Relaxed point defects in Zr2GaN (P63/mmc)

Each is one defect in a periodic cell, named by the atoms that it adds and removes. Nearby atoms may have rearranged, and its site needn't be the most stable one. Unless it was free, the lattice is the bulk crystal's, which may come from another functional.

P in place of one N atom (Ga18N17PZr36), relaxed in r2SCAN:
72
Lattice="-9.7882 0 0 4.8941 -8.4768 0 0 0 13.9783" pbc="T T T"
P -4.89 -8.475 0.001
N -1.601 -8.475 0.001
N 1.608 -8.475 0.002
N -6.535 -5.626 0.001
N -3.245 -5.626 0.001
N -8.14 -2.847 0.001
N -4.89 -2.824 0.016
N -1.641 -2.847 0.002
Zr 0.003 -7.525 1.272
Zr -4.891 -4.704 1.273
Zr -1.621 -4.711 1.272
Zr 1.629 -4.711 1.27
Zr -6.519 -1.884 1.273
Zr -3.263 -1.884 1.274
Zr -3.143 -7.466 1.353
Zr 3.15 -7.466 1.352
Zr 0.003 -2.016 1.352
Ga -4.89 -6.56 3.51
Ga -1.544 -6.543 3.535
Ga 1.553 -6.541 3.535
Ga 0.006 -3.862 3.535
Ga -6.527 -3.768 3.503
Ga -3.257 -3.767 3.502
Ga -8.126 -0.955 3.51
Ga -1.658 -0.957 3.51
Ga -4.89 -0.937 3.502
Zr -3.261 -7.534 5.714
Zr 0.004 -7.535 5.743
Zr 3.267 -7.533 5.713
Zr -4.891 -4.707 5.732
Zr -1.629 -4.706 5.743
Zr 1.637 -4.706 5.745
Zr -6.522 -1.882 5.732
Zr -3.26 -1.882 5.731
Zr 0.004 -1.881 5.713
N -4.891 -8.475 6.99
N -1.639 -8.475 6.99
N 1.646 -8.475 6.99
N -6.516 -5.659 6.991
N -3.265 -5.659 6.99
N 0.003 -5.649 6.996
N -8.159 -2.814 6.991
N -4.891 -2.824 6.986
N -1.622 -2.814 6.99
Zr -1.628 -6.591 8.249
Zr 1.635 -6.591 8.249
Zr -6.524 -3.766 8.238
Zr -3.258 -3.767 8.237
Zr 0.003 -3.766 8.249
Zr -4.891 -0.938 8.237
Zr -4.891 -6.592 8.267
Zr -8.154 -0.939 8.267
Zr -1.627 -0.94 8.266
Ga -4.89 -4.607 10.446
Ga -6.434 -1.931 10.446
Ga -3.344 -1.931 10.446
Ga -3.237 -7.52 10.471
Ga 0.004 -7.537 10.478
Ga 3.24 -7.518 10.471
Ga -1.631 -4.705 10.478
Ga 1.636 -4.707 10.478
Ga 0.004 -1.912 10.471
Zr -4.89 -6.457 12.628
Zr -8.037 -1.007 12.628
Zr -1.743 -1.007 12.629
Zr -1.625 -6.589 12.708
Zr 1.633 -6.589 12.708
Zr -6.515 -3.761 12.707
Zr -3.265 -3.762 12.71
Zr 0.004 -3.768 12.708
Zr -4.89 -0.947 12.71
N 0.004 -5.649 13.964
